Relaxed surfaces of Na3Ru4O12 (R-3)

Miller indices refer to the conventional cell with roughly a = 13.0 Å, c = 15.9 Å. A slab's termination, or an adsorbate's site, needn't be the most stable one. Unless it was free, the lattice is the bulk crystal's, which may come from another functional.

A (02-21) slab (18 Na, 72 O and 24 Ru atoms, net moment 2 μB), relaxed in r2SCAN with the first 51 atoms held:
114
Lattice="12.9635 0 0 6.4818 11.3831 0 0 0 24.9688" pbc="T T F"
O 13.252 8.955 10.436
O 4.328 0.831 10.51
O 8.343 1.41 10.49
O 8.909 8.941 10.503
O 17.025 8.937 10.492
O 6.456 4.713 10.584
Ru 7.522 3.108 10.702
Ru 15.148 8.79 10.676
Ru 9.755 10.646 10.68
Na 3.241 5.614 11.155
Na 9.723 5.614 11.155
Na 6.482 11.305 11.155
Na 12.964 11.305 11.155
Ru 9.691 0.582 11.631
Ru 4.297 2.438 11.635
Ru 11.923 8.12 11.608
O 12.99 6.514 11.726
O 2.42 2.291 11.819
O 10.536 2.287 11.807
O 11.102 9.818 11.821
O 15.117 10.397 11.8
O 6.194 2.273 11.875
O 15.394 7.7 12.21
O 8.689 10.982 12.226
O 8.321 3.898 12.257
O 4.355 4.062 12.729
O 10.531 7.289 12.711
O 17.558 11.164 12.749
O 10.774 4.588 13.146
O 14.859 5.165 13.122
O 4.125 1.341 13.215
O 8.813 1.326 13.172
O 13.283 1.32 13.172
O 12.971 8.446 13.15
Ru 9.707 3.03 13.337
Na 6.482 5.215 13.276
Ru 14.023 6.858 13.312
Ru 2.213 1.185 13.365
Na 12.964 3.691 13.806
Na 9.723 9.382 13.806
Na 16.204 9.382 13.806
Ru 10.75 6.196 14.248
Ru 11.904 0.523 14.3
Na 6.482 2.167 14.336
Ru 3.257 4.351 14.275
O 8.839 6.041 14.397
O 4.151 6.055 14.44
O 12.644 6.061 14.44
O 11.068 2.217 14.49
O 2.189 2.794 14.466
O 6.475 10.319 14.462
O 1.329 0.318 6.804
O 15.529 6.209 6.769
O 9.405 4.223 6.854
O 4.453 3.646 7.51
O 17.024 11.268 7.468
O 11.143 7.841 7.612
O 6.804 5.016 7.727
O 17.107 8.487 7.671
O 8.548 9.077 7.667
Ru 8.558 4.993 8.094
Ru 16.298 6.954 8.067
Ru 7.639 10.582 8.05
Na 12.819 9.601 8.246
Na 9.673 1.763 8.563
Na 3.358 1.859 8.578
Ru 5.397 4.216 8.904
O 8.734 6.622 8.887
Ru 9.918 8.245 8.864
O 6.166 9.939 8.905
Ru 17.109 10.157 8.851
O 4.62 6.069 9.015
O 6.489 2.704 9.113
O 15.235 9.926 9.054
O 10.7 9.959 9.113
Na 12.892 6.493 9.174
O 15.079 7.122 9.441
O 1.883 0.101 9.488
O 8.974 3.947 9.554
Na 6.515 7.585 9.55
O 10.799 0.263 10.071
O 4.019 3.538 10.09
O 11.056 7.278 10.11
O 2.48 0.12 14.932
O 8.575 3.301 14.899
O 14.825 7.621 14.873
O 4.635 3.451 15.472
O 10.848 7.827 15.512
O 16.95 11.178 15.581
O 12.936 0.949 15.903
O 15.365 5.048 15.867
O 6.755 5.077 15.906
O 10.589 5.078 15.853
Ru 8.733 4.866 16.041
O 17.195 8.435 15.962
O 8.431 9.043 16.008
Ru 16.105 6.772 16.062
Ru 7.579 10.835 16.083
Na 6.495 7.56 16.202
Na 13.057 7.219 16.412
Na 10.109 2.174 16.544
Na 2.766 1.996 16.553
Ru 5.352 4.422 16.87
Ru 9.667 8.037 16.896
Ru 17.361 9.994 16.909
O 8.636 6.59 17.156
O 6.153 9.865 17.248
O 4.553 5.98 17.254
O 1.941 0.052 17.526
O 8.786 3.824 17.482
O 15.113 7.254 17.456
O 5.272 3.354 18.165
O 10.484 8.586 18.255
O 16.422 10.314 18.264

A (01-12) slab (18 Na, 72 O and 24 Ru atoms, net moment 0.2 μB), relaxed in r2SCAN with the first 44 atoms held:
114
Lattice="9.2147 0 0 0 12.9635 0 0 0 27.9183" pbc="T T F"
O 2.169 8.912 11.733
O 6.806 2.433 11.761
O 0.921 6.508 12.019
Na 4.463 3.241 12.07
Na 9.071 3.241 12.07
O 3.32 6.489 12.073
Na 4.463 9.723 12.07
Na 9.071 9.723 12.07
O 8.006 12.938 12.121
O 5.607 12.956 12.068
O 2.121 4.049 12.379
O 6.758 10.533 12.408
Ru 6.76 1.04 13.141
Ru 2.115 7.542 13.118
O 5.249 1.862 13.945
O 0.621 8.377 13.937
Na 0.749 0 14.034
O 8.301 1.839 13.959
O 3.614 8.369 13.959
O 0.162 4.292 14.289
Ru 2.112 4.269 14.264
O 4.064 4.275 14.283
O 4.788 10.81 14.294
Ru 6.749 10.779 14.289
O 8.707 10.836 14.25
O 2.07 2.357 14.476
O 6.725 4.055 14.518
O 2.112 6.162 14.5
O 6.735 8.902 14.525
O 2.107 10.633 14.502
O 6.752 12.675 14.581
Na 4.416 0 15.345
Ru 8.213 3.225 15.341
Na 4.416 6.482 15.345
Na 9.023 6.482 15.345
Ru 0.619 9.739 15.348
Ru 3.603 9.755 15.335
Ru 5.228 3.209 15.354
O 2.079 0.288 16.108
O 6.724 2.331 16.187
O 2.097 4.062 16.164
O 6.719 6.802 16.189
O 2.107 8.909 16.171
O 6.761 10.607 16.213
O 6.797 4.734 6.08
O 1.692 12.136 7.279
Na 1.146 6.513 7.372
O 4.757 4.122 7.546
O 8.832 4.142 7.546
Ru 6.794 3.953 7.593
O 6.801 2.158 7.681
O 6.418 9.896 7.706
O 8.227 7.662 7.845
O 1.978 8.681 7.81
O 9.162 10.318 7.796
O 2.164 4.461 7.923
O 3.872 10.775 7.934
Ru 1.909 10.585 8.027
Na 8.553 12.559 8.221
Ru 8.075 9.175 8.721
O 2.209 2.18 8.772
Ru 0.749 3.442 8.761
Ru 3.604 3.477 8.761
Na 4.251 0.043 8.978
Ru 5.138 9.834 8.953
O 6.771 4.856 9.158
Na 4.922 6.424 9.458
O 6.768 0.28 9.596
O 4.963 2.342 9.636
O 8.592 2.342 9.62
O 2.121 6.741 9.605
O 4.03 8.562 9.612
Ru 6.789 2.133 9.844
Ru 2.025 8.695 9.788
O 6.57 8.674 9.778
O 1.98 10.682 9.872
O 7.961 10.927 9.95
O 0.12 8.584 10.017
Na 8.415 6.405 10.051
O 0.605 4.485 10.248
O 5.172 11.174 10.178
O 3.715 4.517 10.252
Ru 2.151 5.498 11.039
Ru 6.842 11.902 11.055
Ru 2.103 2.131 16.341
O 4.061 2.142 16.423
O 8.7 8.611 16.41
Ru 6.749 8.666 16.365
O 0.136 2.134 16.459
O 4.777 8.747 16.46
Na 8.193 12.954 16.541
O 8.318 4.68 16.709
O 0.521 11.113 16.734
O 3.548 11.23 16.699
O 5.254 4.618 16.779
Ru 6.798 5.267 17.606
Ru 2.026 11.679 17.717
Na 0.89 8.403 18.173
Na 5.029 10.568 18.222
O 2.147 2.412 18.401
O 6.727 8.985 18.4
O 1.049 0.003 18.521
Na 4.729 3.135 18.509
Na 9.11 3.294 18.453
O 6.897 3.933 18.806
O 8.113 6.534 18.802
O 2.061 10.289 18.769
O 5.63 6.364 18.939
O 3.441 12.651 18.88
Ru 6.816 7.567 19.532
Ru 2.52 1.083 19.615
O 3.984 1.826 20.214
O 1.518 0.934 20.955
O 6.862 7.947 21.168

A (10-11) slab (18 Na, 72 O and 24 Ru atoms, net moment 0.9 μB), relaxed in r2SCAN with the first 59 atoms held:
114
Lattice="9.2147 0 0 0.0959 9.2142 0 0 0 32.8014" pbc="T T F"
O 6.944 0.34 11.642
O 6.997 4.258 11.592
O 3.869 6.91 12.046
O 0.818 6.936 12.052
Na 4.607 0 12.384
Na 0.048 4.607 12.384
Na 4.655 4.607 12.384
O 5.441 2.305 12.722
O 8.493 2.278 12.716
O 2.367 8.874 13.126
O 2.313 4.956 13.176
Ru 2.359 6.917 13.194
Na 8.369 8.283 13.306
O 2.262 2.275 13.448
O 6.916 1.041 14.633
O 0.316 0.718 14.666
Ru 2.274 0.787 14.679
O 4.235 0.768 14.653
Ru 5.42 2.25 14.671
Ru 8.404 2.271 14.673
O 6.916 3.44 14.684
O 0.354 3.77 14.692
Ru 2.303 3.771 14.658
O 4.256 3.762 14.675
O 1.113 6.942 14.67
O 3.512 6.89 14.694
O 2.288 2.275 15.847
O 2.304 4.935 16.169
Ru 2.307 6.888 16.178
O 2.361 8.837 16.177
O 5.409 2.248 16.624
O 8.402 2.226 16.634
Na 4.607 4.56 16.991
Na 9.215 4.56 16.991
Na 4.655 9.167 16.991
Na 9.263 9.167 16.991
O 0.812 6.893 17.348
O 3.806 6.872 17.358
O 6.854 0.283 17.804
Ru 6.908 2.232 17.804
O 6.911 4.184 17.812
O 6.926 6.845 18.134
O 5.703 2.229 19.287
O 8.102 2.178 19.312
Ru 6.911 5.349 19.324
O 8.861 5.349 19.29
O 4.959 5.358 19.307
O 2.298 5.679 19.298
Ru 0.81 6.848 19.308
Ru 3.794 6.869 19.31
O 2.299 8.078 19.349
Ru 6.941 8.333 19.303
O 4.98 8.351 19.328
O 8.898 8.401 19.316
O 6.953 6.844 20.533
Na 0.845 0.837 20.676
Ru 6.856 2.203 20.787
O 6.902 4.164 20.806
O 6.848 0.245 20.856
O 5.589 2.372 7.497
O 8.553 2.312 7.56
Na 9.145 0.01 7.998
Na 4.799 0.069 8.047
Na 4.928 4.722 7.968
Na 0.062 4.571 8.094
O 4.098 6.988 8.199
O 0.621 6.952 8.277
Ru 7.047 2.325 8.507
O 6.988 0.345 8.582
O 7.078 4.319 8.586
O 7.089 6.939 8.953
O 2.429 5.776 10.022
Ru 0.988 6.946 10.014
Ru 4.007 6.964 10.01
O 5.821 2.325 10.051
O 8.213 2.271 10.115
O 5.106 5.438 10.137
Ru 7.082 5.445 10.149
O 2.416 8.172 10.062
Ru 7.106 8.423 10.132
O 9.016 5.411 10.199
O 5.114 8.478 10.182
O 9.043 8.524 10.199
O 7.087 6.939 11.356
Ru 6.949 2.299 11.546
Na 0.909 0.939 11.582
O 0.728 6.808 21.312
O 3.774 6.813 21.292
Na 9.23 4.546 21.565
Na 4.598 4.574 21.625
Na 4.611 9.045 21.641
O 8.458 2.319 22.012
O 5.408 2.359 22.101
Ru 2.265 6.798 22.382
Na 8.11 8.072 22.488
O 2.231 8.745 22.574
O 2.32 4.838 22.68
O 2.243 2.101 22.971
O 6.872 0.795 23.695
Ru 8.363 2.07 23.816
Ru 5.367 1.994 23.911
O 0.989 6.802 23.944
O 3.493 6.808 23.96
O 4.207 0.582 24.113
O 0.339 3.535 24.116
Ru 2.242 3.582 24.124
Ru 2.233 0.609 24.244
O 0.195 0.659 24.224
O 4.245 3.456 24.248
O 6.997 2.992 24.593
Ru 2.242 6.718 25.265
O 2.254 2.101 25.354
O 2.284 8.442 25.75
O 2.248 5.056 25.818

A (21-31) slab (27 Na, 108 O and 36 Ru atoms, net moment 0.3 μB), relaxed in r2SCAN with the first 61 atoms held:
171
Lattice="9.2147 0 0 -0.2877 20.6882 0 0 0 27.1704" pbc="T T F"
Ru 0.714 7.243 11.533
Ru 3.698 7.235 11.514
O 5.511 17.574 11.553
O 7.91 17.619 11.588
O 2.121 10.891 11.903
O 6.83 6.199 12.07
Ru 6.716 16.251 12.225
Na 0.653 19.444 12.162
Ru 2.112 12.75 12.285
O 0.162 12.78 12.27
O 4.064 12.769 12.285
O 0.716 5.476 12.384
O 3.71 5.495 12.399
O 2.271 0.815 12.539
Na 4.607 0 12.573
O 2.202 7.765 12.579
Na -0.144 10.344 12.573
Na 4.463 10.344 12.573
O 6.725 12.923 12.567
O 6.656 19.873 12.608
O 5.217 15.193 12.748
O 8.211 15.212 12.762
Ru 2.211 4.437 12.921
O 4.863 7.919 12.861
Ru 6.815 7.939 12.862
O 8.765 7.908 12.876
Na 8.274 1.245 12.984
O 2.097 14.489 13.076
O 6.806 9.797 13.243
O 1.017 3.069 13.558
O 3.416 3.114 13.593
Ru 8.213 13.445 13.613
Ru 5.228 13.453 13.632
O 6.662 17.138 13.961
O 2.07 12.352 14.166
Ru 2.263 1.766 14.251
O 4.692 19.016 14.289
Ru 6.653 19.002 14.317
O 8.611 18.982 14.25
O 5.249 11.692 14.47
O 8.301 11.699 14.496
O 2.011 19.158 14.523
Na 4.511 6.219 14.625
Na 9.119 6.219 14.625
O 6.815 7.122 14.586
Na 4.368 16.563 14.625
Na 8.975 16.563 14.625
O 2.208 5.317 14.664
O 6.724 13.968 14.727
O 0.722 0.74 14.753
O 3.773 0.746 14.78
Ru 2.082 14.125 14.933
Ru 6.76 10.672 14.998
O 0.124 14.144 15
O 4.043 14.111 14.961
O 6.953 0.086 15.083
O 2.073 15.989 15.289
Ru 0.523 19.682 15.637
Ru 3.507 19.674 15.617
O 5.607 9.324 15.657
O 8.006 9.369 15.691
O 2.924 15.719 6.176
O 6.892 4.421 6.666
O 1.313 12.994 7.505
O 6.422 15.547 7.481
Ru 3.235 15.338 7.763
O 2.04 19.051 7.82
O 0.413 0.259 8.179
O 4.194 0.261 8.185
Ru 6.868 3.691 8.181
O 3.875 13.699 8.225
Ru 2.296 0.059 8.383
O 6.918 0.484 8.41
O 5.361 2.774 8.529
Na 1.004 7.007 8.477
O 6.877 7.62 8.549
O 2.244 8.92 8.469
Na -0.18 18.621 8.452
O 8.405 2.816 8.556
Na 4.613 8.406 8.636
Na 4.29 18.591 8.582
O 8.888 16.241 8.85
Ru 2.264 12.68 8.883
Ru 7.133 16.213 8.864
O 2.274 1.956 8.966
O 3.383 11.272 9.094
O 3.682 16.395 9.06
O 6.673 17.973 9.06
Na 8.03 9.59 9.377
Ru 5.419 0.953 9.479
Ru 8.423 0.995 9.463
O 0.997 11.267 9.51
O 6.807 4.789 9.635
Ru 2.147 9.884 9.955
O 8.788 6.516 10.143
O 4.873 6.643 10.136
Ru 6.831 6.72 10.134
O 1.985 20.48 10.199
O 5.156 19.932 10.337
O 8.206 19.933 10.345
O 2.208 6.721 10.403
O 6.711 15.309 10.396
O 6.91 1.568 10.541
O 2.154 13.657 10.475
O 0.6 8.973 10.612
Na 4.427 14.523 10.644
Na 4.603 4.117 10.679
Na 9.083 4.107 10.682
O 3.66 9.086 10.716
Ru 2.289 1.715 10.818
O 4.251 1.677 10.806
Na 0.18 14.862 10.831
O 0.298 1.694 10.87
Ru 6.669 18.935 10.924
O 6.846 8.422 10.987
O 2.256 3.552 11.163
Na 0.821 11.098 15.8
O 2.238 2.653 16.019
O 6.637 18.558 16.177
Ru 6.816 7.99 16.299
O 0.252 4.515 16.443
Ru 2.21 4.486 16.404
O 4.187 4.533 16.406
O 0.549 17.829 16.43
Na 4.619 2.125 16.512
Na 4.227 12.27 16.473
O 3.561 17.918 16.537
Na 0.031 2.046 16.716
O 6.825 4.631 16.745
O 2.054 13.148 16.735
O 2.005 20.182 16.701
O 6.735 11.664 16.829
Na 7.899 13.808 16.799
O 5.31 6.959 16.867
O 8.305 6.965 16.896
O 2.201 6.393 17.038
Ru 6.619 20.237 17.024
O 8.574 20.286 17.016
O 4.666 20.384 16.967
Ru 2.042 16.97 17.173
O 6.905 1.486 17.53
O 3.04 15.489 17.635
Ru 5.317 5.223 17.786
Ru 8.307 5.248 17.768
O 0.615 15.568 17.835
O 0.682 10.48 18.034
O 6.81 8.962 18.153
O 2.221 4.247 18.261
O 4.554 10.716 18.303
Ru 6.311 10.706 18.345
Ru 1.699 14.17 18.278
Na 4.243 8.349 18.451
Na 8.792 18.507 18.522
Na 4.254 18.823 18.622
O 5.317 3.425 18.713
O 8.357 3.44 18.74
Na -0.072 8.306 18.683
O -0.013 13.249 18.697
O 1.976 17.867 18.685
O 6.571 19.481 18.663
O 6.816 5.746 18.842
Ru 2.201 6.14 18.847
Ru 6.841 2.512 19.035
O 4.086 5.977 19.035
O 0.318 5.933 19.072
Ru 0.82 11.708 19.249
O 2.158 7.849 19.367
O 6.974 11.396 19.742
O 2.453 14.14 19.803
O 6.822 1.728 20.518
O 0.995 11.466 20.878

A (10-11) slab (18 Na, 72 O and 24 Ru atoms, net moment 2.3 μB), relaxed in r2SCAN with the first 59 atoms held:
114
Lattice="9.2147 0 0 0.0959 9.2142 0 0 0 32.8438" pbc="T T F"
O 5.505 2.342 11.988
O 8.498 2.321 11.998
Na 0.048 0.047 12.355
Na 4.655 0.047 12.355
Na 0.096 4.655 12.355
Na 4.703 4.655 12.355
O 0.908 6.988 12.712
O 3.902 6.967 12.722
O 6.949 0.377 13.169
Ru 7.004 2.327 13.168
O 7.007 4.279 13.177
O 7.022 6.94 13.499
O 5.799 2.324 14.652
O 8.198 2.273 14.676
Ru 7.007 5.444 14.688
O 8.957 5.444 14.654
O 5.055 5.452 14.671
O 2.394 5.774 14.662
Ru 0.906 6.943 14.673
Ru 3.89 6.964 14.675
O 2.394 8.173 14.713
O 5.075 8.446 14.693
Ru 7.037 8.427 14.667
O 8.994 8.496 14.68
O 7.049 6.939 15.898
Na 0.941 0.931 16.04
O 6.944 0.34 16.22
Ru 6.952 2.298 16.152
O 6.997 4.258 16.17
O 0.818 6.936 16.63
O 3.869 6.91 16.624
Na 4.607 0 16.962
Na 0.048 4.607 16.962
Na 4.655 4.607 16.962
O 5.441 2.305 17.3
O 8.493 2.278 17.294
O 2.367 8.874 17.704
O 2.313 4.956 17.754
Ru 2.359 6.917 17.772
Na 8.369 8.283 17.884
O 2.262 2.275 18.026
O 0.316 0.718 19.244
O 4.235 0.768 19.232
O 6.916 1.041 19.211
Ru 5.42 2.25 19.249
Ru 2.303 3.771 19.236
O 1.113 6.942 19.248
Ru 2.274 0.787 19.257
Ru 8.404 2.271 19.251
O 6.916 3.44 19.262
O 0.354 3.77 19.27
O 4.256 3.762 19.253
O 3.512 6.89 19.272
O 2.288 2.275 20.426
O 2.304 4.935 20.747
Ru 2.307 6.888 20.756
O 2.361 8.837 20.756
O 5.409 2.248 21.202
O 8.402 2.226 21.212
O 0.991 6.908 7.52
O 3.951 7.078 7.505
Na 4.36 0.271 7.829
Na 0.422 4.579 7.882
O 8.721 2.307 8.152
O 5.305 2.507 8.195
Na 4.8 4.911 8.246
Na 0.097 8.993 8.278
Ru 2.479 6.992 8.489
O 2.527 5.006 8.589
O 2.381 8.973 8.566
O 2.425 2.37 8.931
O 6.982 1.138 9.943
Ru 8.535 2.417 9.911
Ru 5.528 2.287 9.956
O 7.082 3.549 10.034
O 4.348 0.794 10.079
Ru 2.388 0.886 10.144
O 0.489 3.902 10.086
Ru 2.466 3.854 10.122
O 1.236 7.001 10.059
O 3.619 6.969 10.071
O 0.422 0.9 10.198
O 4.401 3.848 10.209
O 2.425 2.368 11.32
Ru 2.4 6.97 11.529
O 2.402 5.026 11.613
O 2.459 8.923 11.619
Na 8.953 8.959 21.289
Na 9.156 4.57 21.528
Na 4.632 4.561 21.573
Na 4.677 9.183 21.564
O 0.767 6.868 21.99
O 3.858 6.893 21.999
Ru 6.902 2.252 22.32
O 6.892 0.325 22.609
O 6.909 4.179 22.563
O 6.941 6.876 22.959
O 8.191 2.237 23.927
O 5.669 2.286 23.891
Ru 0.813 6.86 23.853
Ru 3.823 6.894 23.862
O 2.318 5.718 24.009
O 2.292 8.113 24.028
O 4.972 5.439 24.12
Ru 6.931 5.372 24.144
O 8.836 5.444 24.109
Ru 6.896 8.336 24.131
O 4.964 8.378 24.08
Na 1 0.916 24.152
O 8.894 8.362 24.175
Ru 6.897 2.31 25.219
O 6.899 6.901 25.344
O 6.845 0.632 25.759
O 6.911 3.992 25.763

A (10-11) slab (27 Na, 108 O and 36 Ru atoms, net moment 2.3 μB), relaxed in r2SCAN with the first 59 atoms held:
171
Lattice="9.2147 0 0 0.0959 9.2142 0 0 0 42.0575" pbc="T T F"
O 6.944 0.34 16.22
O 0.818 6.936 16.63
O 3.869 6.91 16.624
Na 4.607 0 16.962
Na 0.048 4.607 16.962
Na 4.655 4.607 16.962
O 5.441 2.305 17.3
O 8.493 2.278 17.294
O 2.367 8.874 17.704
O 2.313 4.956 17.754
Ru 2.359 6.917 17.772
Na 8.369 8.283 17.884
O 2.262 2.275 18.026
O 0.316 0.718 19.244
O 4.235 0.768 19.232
O 6.916 1.041 19.211
Ru 5.42 2.25 19.249
Ru 2.303 3.771 19.236
O 1.113 6.942 19.248
Ru 2.274 0.787 19.257
Ru 8.404 2.271 19.251
O 6.916 3.44 19.262
O 0.354 3.77 19.27
O 4.256 3.762 19.253
O 3.512 6.89 19.272
O 2.288 2.275 20.426
O 2.304 4.935 20.747
Ru 2.307 6.888 20.756
O 2.361 8.837 20.756
O 5.409 2.248 21.202
O 8.402 2.226 21.212
Na 4.607 4.56 21.569
Na 9.215 4.56 21.569
Na 4.655 9.167 21.569
Na 9.263 9.167 21.569
O 0.812 6.893 21.926
O 3.806 6.872 21.936
O 6.854 0.283 22.382
Ru 6.908 2.232 22.382
O 6.911 4.184 22.391
O 6.926 6.845 22.712
O 5.703 2.229 23.866
O 8.102 2.178 23.89
Ru 6.911 5.349 23.902
O 8.861 5.349 23.868
O 4.959 5.358 23.885
O 2.298 5.679 23.876
Ru 0.81 6.848 23.887
Ru 3.794 6.869 23.888
O 2.299 8.078 23.927
Ru 6.941 8.333 23.881
O 4.98 8.351 23.906
O 8.898 8.401 23.894
O 6.953 6.844 25.112
Na 0.845 0.837 25.254
O 6.848 0.245 25.434
Ru 6.856 2.203 25.365
O 6.902 4.164 25.384
O 3.773 6.815 25.837
O 1.06 6.827 7.527
O 4.002 7.148 7.509
Na 4.237 0.425 7.736
Na 0.627 4.485 7.758
O 8.752 2.385 8.05
O 5.264 2.576 8.19
Na 4.95 5.049 8.445
Ru 2.542 6.991 8.492
O 2.643 5.01 8.611
O 2.346 8.961 8.586
Na 9.198 8.573 8.697
O 2.477 2.372 8.931
O 7.027 1.128 9.815
Ru 8.579 2.439 9.789
Ru 5.572 2.267 9.914
O 4.374 0.78 10.05
O 7.111 3.551 9.968
O 0.533 3.905 10.029
Ru 2.421 0.888 10.145
Ru 2.525 3.854 10.132
O 1.244 6.995 10.063
O 3.643 6.975 10.088
O 0.427 0.948 10.188
O 4.444 3.831 10.287
O 2.447 2.365 11.333
Ru 2.41 6.965 11.538
O 2.402 5.022 11.627
O 2.464 8.925 11.618
O 5.588 2.276 11.942
O 8.434 2.361 11.932
Na 9.259 4.699 12.288
Na 4.711 0.016 12.358
Na 0.092 0.123 12.433
Na 4.6 4.469 12.569
O 0.921 7 12.727
O 3.91 6.962 12.74
Ru 7.046 2.355 13.127
O 6.979 0.385 13.192
O 7.003 4.291 13.183
O 7.026 6.943 13.508
O 5.802 2.34 14.642
O 8.213 2.267 14.667
Ru 7.006 5.45 14.705
O 8.959 5.444 14.651
O 5.059 5.454 14.701
O 2.401 5.772 14.666
Ru 0.91 6.936 14.675
Ru 3.893 6.974 14.672
O 2.4 8.174 14.723
O 5.09 8.443 14.7
Ru 7.055 8.433 14.668
O 9.005 8.495 14.695
O 7.064 6.939 15.909
Na 0.942 0.951 16.06
Ru 6.946 2.291 16.129
O 7.01 4.257 16.177
O 0.722 6.829 25.872
Na 4.56 4.491 26.183
Na 9.18 4.491 26.18
Na 4.6 9.125 26.185
O 5.341 2.184 26.527
O 8.416 2.166 26.503
Na 8.296 8.22 26.878
O 2.284 8.778 26.95
O 2.244 4.878 27.048
Ru 2.27 6.816 26.96
O 2.186 2.164 27.314
O 0.216 0.575 28.445
Ru 5.33 2.139 28.448
Ru 8.328 2.152 28.449
O 4.147 0.65 28.523
Ru 2.182 0.678 28.523
O 6.844 0.897 28.476
O 6.838 3.316 28.49
O 0.265 3.672 28.502
Ru 2.207 3.665 28.514
O 4.179 3.651 28.524
O 1.01 6.878 28.51
O 3.423 6.852 28.523
O 2.171 2.175 29.728
Ru 2.226 6.836 29.936
O 2.234 4.872 30.021
O 2.22 8.787 30.119
Na 8.474 8.552 30.184
O 8.416 2.086 30.445
O 5.35 2.157 30.451
Na 4.558 4.454 30.818
Na 9.139 4.461 30.783
Na 4.619 9.116 30.815
O 0.655 6.773 31.18
O 3.839 6.808 31.167
Ru 6.876 2.171 31.504
O 6.895 4.096 31.747
O 6.855 0.236 31.791
O 6.925 6.807 32.137
Na 1.027 0.797 32.179
Ru 0.785 6.811 33.029
Ru 3.799 6.825 33.014
O 5.675 2.2 33.103
O 8.171 2.151 33.085
O 2.277 8.043 33.109
O 2.293 5.662 33.202
Ru 6.915 5.307 33.321
O 4.956 5.366 33.297
O 8.818 5.379 33.295
O 4.956 8.285 33.262
Ru 6.897 8.271 33.323
O 8.884 8.311 33.327
Ru 6.923 2.212 34.405
O 6.896 6.82 34.521
O 6.859 0.536 34.944
O 6.925 3.889 34.947

A (01-12) slab (18 Na, 72 O and 24 Ru atoms, net moment 0.1 μB), relaxed in r2SCAN with the first 48 atoms held:
114
Lattice="9.2147 0 0 0 12.9635 0 0 0 27.8432" pbc="T T F"
O 2.265 2.431 11.657
O 6.902 8.915 11.686
O 1.017 0.026 11.944
O 3.416 0.007 11.997
Na 4.559 3.241 11.995
Na 9.167 3.241 11.995
O 5.703 6.475 11.992
O 8.102 6.456 12.046
Na 4.559 9.723 11.995
Na 9.167 9.723 11.995
O 6.854 4.051 12.332
O 2.217 10.531 12.304
Ru 2.211 1.06 13.043
Ru 6.856 7.522 13.066
O 0.716 1.895 13.862
O 3.71 1.887 13.884
O 5.345 8.343 13.869
O 8.397 8.321 13.884
Na 0.845 6.482 13.959
O 4.884 4.328 14.219
Ru 6.845 4.297 14.214
O 8.803 4.355 14.175
O 0.258 10.774 14.213
Ru 2.208 10.75 14.189
O 4.16 10.756 14.207
O 6.83 2.42 14.45
O 2.203 4.151 14.427
O 2.166 8.839 14.401
O 6.82 10.536 14.442
O 2.208 12.644 14.424
O 6.848 6.194 14.506
Na 4.511 0 15.269
Na 9.119 0 15.269
Ru 0.714 3.257 15.273
Ru 3.698 3.273 15.26
Na 4.511 6.482 15.269
Ru 5.324 9.691 15.279
Ru 8.308 9.707 15.265
O 2.175 6.77 16.033
O 6.815 0.32 16.114
O 2.202 2.427 16.096
O 6.857 4.125 16.138
O 6.82 8.813 16.112
O 2.192 10.544 16.089
O 4.863 2.207 16.331
O 8.765 2.189 16.325
O 4.139 8.635 16.32
Ru 2.178 8.666 16.324
O 6.948 11.505 6.316
Na 2.14 0.012 7.242
O 2.403 5.696 7.176
O 8.931 10.471 7.484
O 6.834 8.641 7.591
O 2.298 2.219 7.68
O 4.29 4.059 7.7
Ru 6.871 10.451 7.666
O 4.948 10.803 7.7
O 6.941 3.986 7.771
O 0.393 4.166 7.784
O 2.301 10.827 7.81
Ru 2.328 4.129 7.925
Na 4.869 6.374 8.463
Na 9.051 6.424 8.581
O 2.19 8.573 8.707
Ru 0.866 9.859 8.701
Ru 3.71 9.864 8.703
Ru 5.528 3.228 8.793
Ru 8.363 3.229 8.792
O 6.951 1.928 9.209
O 2.356 0.244 9.517
O 4.999 8.655 9.476
O 8.786 8.703 9.539
O 6.965 10.9 9.475
O 6.927 6.761 9.553
Na 4.982 12.801 9.582
O 0.386 2.07 9.658
O 4.277 2.072 9.652
Ru 2.346 2.204 9.697
O 2.372 4.203 9.75
Ru 6.906 8.71 9.715
Na 8.598 0.002 10.092
O 5.388 4.535 10.09
O 8.387 4.486 10.131
O 0.724 10.978 10.139
O 3.739 10.903 10.2
Ru 6.912 5.466 10.999
Ru 2.258 11.952 10.986
Ru 6.821 2.164 16.284
O 0.224 8.681 16.441
Na 8.21 6.535 16.539
O 0.701 4.702 16.649
O 3.736 4.64 16.677
O 5.249 11.073 16.675
O 8.246 11.184 16.655
Ru 2.24 5.298 17.609
Ru 6.742 11.684 17.65
O 6.826 2.421 18.35
Na 4.322 2.935 18.387
Na 9.201 3.325 18.423
O 2.208 9.016 18.35
Na 4.634 9.32 18.409
O 5.791 0.028 18.482
O 3.165 6.595 18.455
Na 0.108 10.285 18.483
O 0.737 6.32 18.637
O 2.234 3.951 18.743
O 6.715 10.317 18.734
O 8.153 12.639 18.84
Ru 7.229 1.078 19.546
Ru 1.632 7.664 19.485
O 0.176 8.507 19.947
O 8.709 1.842 20.073
O 6.287 0.945 20.928
O 2.492 7.402 20.904
